Relaxed surfaces of MoTiTe4 (C2/m)

Miller indices refer to the conventional cell with roughly a = 14.8 Å, b = 3.6 Å, c = 13.0 Å, beta = 115.7°. A slab's termination, or an adsorbate's site, needn't be the most stable one. Unless it was free, the lattice is the bulk crystal's, which may come from another functional.

A (100) slab (4 Mo, 16 Te and 4 Ti atoms), relaxed in r2SCAN+D4:
24
Lattice="3.6327 0 0 0 12.7608 0 0 0 25.683" pbc="T T F"
Te 0 10.708 7.352
Te 0 4.253 7.604
Te 1.816 7.643 7.569
Te 1.816 1.008 7.708
Ti 0 6.509 9.276
Mo 1.816 10.034 9.258
Ti 1.816 3.18 9.373
Mo 0 12.43 9.39
Te 0 8.691 10.924
Te 1.816 5.435 11.026
Te 0 2.061 11.074
Te 1.816 11.757 11.295
Te 1.816 7.652 14.388
Te 0 4.587 14.609
Te 1.816 1.213 14.657
Te 0 10.718 14.759
Ti 1.816 3.468 16.31
Mo 0 6.979 16.293
Ti 0 0.139 16.407
Mo 1.816 9.375 16.425
Te 1.816 5.64 17.975
Te 0 2.395 18.079
Te 1.816 11.766 18.114
Te 0 8.701 18.331

A (001) slab (2 Mo, 8 Te and 2 Ti atoms), relaxed in r2SCAN+D4:
12
Lattice="3.6327 0 0 -1.8164 7.6732 0 0 0 23.9824" pbc="T T F"
Te 0 0.043 7.025
Ti 1.816 1.831 7.85
Te 0 3.891 7.946
Te 1.816 1.279 10.424
Te 1.816 5.378 10.635
Mo 0 3.383 10.904
Mo 1.816 4.29 13.079
Te 0 2.296 13.347
Te 0 6.394 13.559
Te 1.816 3.782 16.037
Ti 0 5.842 16.132
Te 1.816 7.63 16.957

A (511) slab (12 Mo, 48 Te and 12 Ti atoms), relaxed in r2SCAN+D4 with the first 34 atoms held:
72
Lattice="11.8894 0 0 0.5054 13.2582 0 0 0 30.0669" pbc="T T F"
Ti 0.69 1.841 12.208
Te 3.375 2.313 12.368
Te 9.391 5.054 12.599
Mo 0.224 5.743 12.694
Te 8.574 8.532 12.841
Te 2.91 5.783 13.086
Mo 11.26 8.572 13.233
Te 2.093 9.261 13.328
Te 8.109 12.002 13.559
Ti 10.794 12.474 13.72
Te 1.606 12.922 13.916
Te 7.103 2.495 14.081
Ti 9.805 2.942 14.277
Te 0.6 3.415 14.438
Te 6.616 6.155 14.669
Mo 9.338 6.844 14.764
Te 5.799 9.633 14.911
Te 12.024 6.884 15.156
Mo 8.485 9.673 15.303
Te 11.207 10.362 15.398
Te 5.334 13.103 15.629
Ti 7.513 0.317 15.789
Te 10.215 0.764 15.986
Te 4.328 3.596 16.15
Ti 7.03 4.043 16.347
Te 9.715 4.516 16.507
Te 3.841 7.256 16.739
Mo 6.563 7.945 16.834
Te 3.024 10.734 16.981
Te 9.25 7.985 17.226
Mo 5.71 10.775 17.373
Te 8.433 11.463 17.468
Te 2.053 0.946 17.699
Ti 4.738 1.418 17.859
Te 5.235 8.336 7.606
Te 4.996 12.337 8.181
Te 2.02 6.258 8.681
Te 4.065 2.879 8.797
Te 1.838 9.83 9.341
Mo 4.455 6.708 9.465
Ti 4.412 10.145 9.599
Te 0.865 0.283 9.859
Ti 3.438 0.521 10.194
Te 0.194 3.912 10.465
Te 5.581 4.556 10.508
Mo 2.792 4.657 10.723
Te 11.458 7.474 10.787
Mo 2.326 7.482 11.071
Te 4.992 8.22 11.511
Te 10.887 10.91 11.46
Ti 1.649 11.301 11.694
Te 4.46 11.742 11.872
Te 9.876 1.388 11.996
Te 7.442 1.872 18.071
Te 1.474 4.775 18.195
Ti 4.285 5.216 18.373
Te 6.936 5.608 18.607
Te 0.942 8.298 18.556
Mo 3.608 9.035 18.995
Te 6.365 9.043 19.28
Mo 3.142 11.86 19.344
Te 12.242 11.961 19.559
Te 5.74 12.605 19.602
Ti 1.99 2.738 19.873
Te 4.564 2.976 20.208
Ti 1.522 6.372 20.468
Mo 1.479 9.81 20.602
Te 4.096 6.688 20.726
Te 1.363 0.38 21.27
Te 3.914 10.26 21.386
Te 0.938 4.18 21.886
Te 0.699 8.182 22.461

A (40-1) slab (6 Mo, 24 Te and 6 Ti atoms), relaxed in r2SCAN+D4 with the first 17 atoms held:
36
Lattice="3.6327 0 0 1.8164 23.542 0 0 0 29.0267" pbc="T T F"
Te 3.633 20.384 11.93
Ti 1.816 14.656 12.084
Te 1.816 6.19 12.863
Te 1.816 17.298 13.005
Mo 3.633 11.306 13.162
Mo 1.816 8.986 13.748
Te 3.633 2.995 13.905
Te 3.633 14.103 14.047
Ti 3.633 5.637 14.826
Te 3.633 23.45 14.98
Te 1.816 11.241 15.179
Te 1.816 20.417 15.546
Te 3.633 8.207 15.745
Ti 1.816 2.478 15.899
Te 3.633 17.555 16.678
Te 1.816 5.121 16.82
Mo 1.816 22.671 16.977
Te 3.633 1.297 7.863
Te 3.633 21.271 7.928
Te 1.816 18.392 9.051
Mo 3.633 23.457 9.374
Mo 1.816 21.189 9.962
Te 3.633 15.153 10.08
Ti 3.633 17.816 11.011
Te 1.816 12.08 11.158
Te 1.816 23.524 11.369
Te 3.633 9.052 11.729
Mo 3.633 20.363 17.561
Te 1.816 14.301 17.784
Te 3.633 1.919 17.864
Ti 1.816 17.04 18.629
Te 3.633 22.61 18.997
Te 1.816 19.583 19.581
Ti 3.633 14.001 19.831
Te 3.633 16.52 20.709
Te 1.816 12.81 21.395

A (20-1) slab (4 Mo, 16 Te and 4 Ti atoms), relaxed in r2SCAN+D4 with the first 12 atoms held:
24
Lattice="3.6327 0 0 1.8164 11.9881 0 0 0 31.7737" pbc="T T F"
Te 3.633 7.839 12.841
Te 1.816 1.377 12.926
Ti 3.633 10.637 12.873
Te 1.816 5.255 14.842
Ti 1.816 7.984 14.895
Te 1.816 10.782 14.927
Te 3.633 2.559 16.344
Te 3.633 8.084 16.932
Mo 3.633 5.151 16.983
Te 1.816 0.206 18.328
Mo 1.816 3.139 18.277
Te 1.816 5.731 18.916
Te 3.633 4.272 7.639
Te 1.816 0.917 8.853
Mo 1.816 3.453 9.515
Mo 3.633 1.498 10.806
Te 1.816 10.541 10.834
Te 3.633 4.163 11.38
Ti 3.633 0.347 20.341
Te 3.633 3.059 20.439
Te 1.816 9.468 20.412
Ti 3.633 9.837 22.449
Te 1.816 0.517 22.477
Te 1.816 9.21 24.312

A (313) slab (12 Mo, 48 Te and 12 Ti atoms), relaxed in r2SCAN+D4 with the first 36 atoms held:
72
Lattice="9.4112 0 0 -2.166 16.6409 0 0 0 30.1596" pbc="T T F"
Te 1.05 8.846 12.217
Ti 3.677 5.138 12.28
Te 6.299 1.378 12.393
Te 0.964 5.14 12.707
Ti 3.586 1.38 12.82
Te 4.046 14.313 12.884
Te 0.895 1.364 13.286
Mo 1.309 14.118 13.484
Te 4.377 10.817 13.584
Te -1.384 14.447 13.6
Mo 1.685 11.146 13.7
Te 4.264 7.259 13.898
Te -1.053 10.951 14.3
Ti 1.573 7.244 14.364
Te 4.195 3.483 14.476
Te 8.272 7.245 14.791
Ti 1.483 3.485 14.903
Te 1.943 16.418 14.967
Te 8.203 3.47 15.369
Mo -0.795 16.224 15.567
Te 2.274 12.922 15.667
Te 5.924 16.553 15.683
Mo -0.419 13.251 15.783
Te 2.161 9.364 15.981
Ti -0.53 9.349 16.447
Te 6.255 13.056 16.383
Te 2.092 5.589 16.56
Te 6.168 9.351 16.874
Ti -0.621 5.59 16.987
Te 2.006 1.883 17.05
Te 6.1 5.575 17.453
Mo 8.679 1.688 17.65
Te 5.986 2.017 17.767
Te 0.171 15.028 17.75
Mo 6.889 15.356 17.867
Te 0.057 11.47 18.064
Te 5.785 8.359 7.599
Te 6.457 4.86 8.525
Te 5.957 0.835 8.555
Te 3.826 13.764 9.224
Te 2.704 10.334 9.428
Mo 5.27 9.91 9.62
Mo 5.605 7.088 9.928
Te 3.052 6.741 10.084
Ti 5.685 2.895 10.183
Te 6.035 12.343 10.37
Te 3.081 3.038 10.517
Ti 3.407 15.997 10.758
Te 0.829 15.868 11.128
Mo 3.337 12.002 11.479
Te 0.696 12.368 11.508
Mo 3.777 9.023 11.621
Te 6.512 8.821 11.698
Te 6.386 5.166 11.788
Ti 6.801 11.472 18.47
Te 4.038 15.254 18.461
Te -0.153 7.684 18.689
Te 4.036 11.693 18.796
Te 0.119 3.968 19.184
Ti 6.481 7.62 19.223
Mo 6.995 3.772 19.45
Te 0.318 0.472 19.829
Mo 7.15 0.766 19.833
Te 3.803 7.889 19.903
Te 7.38 13.611 20.17
Ti 4.769 13.793 20.625
Te 7.153 9.87 20.795
Ti 4.549 10.197 20.847
Te 6.923 5.887 21.174
Te 6.307 2.488 21.644
Te 4.959 15.838 22.2
Te 3.977 12.067 22.596
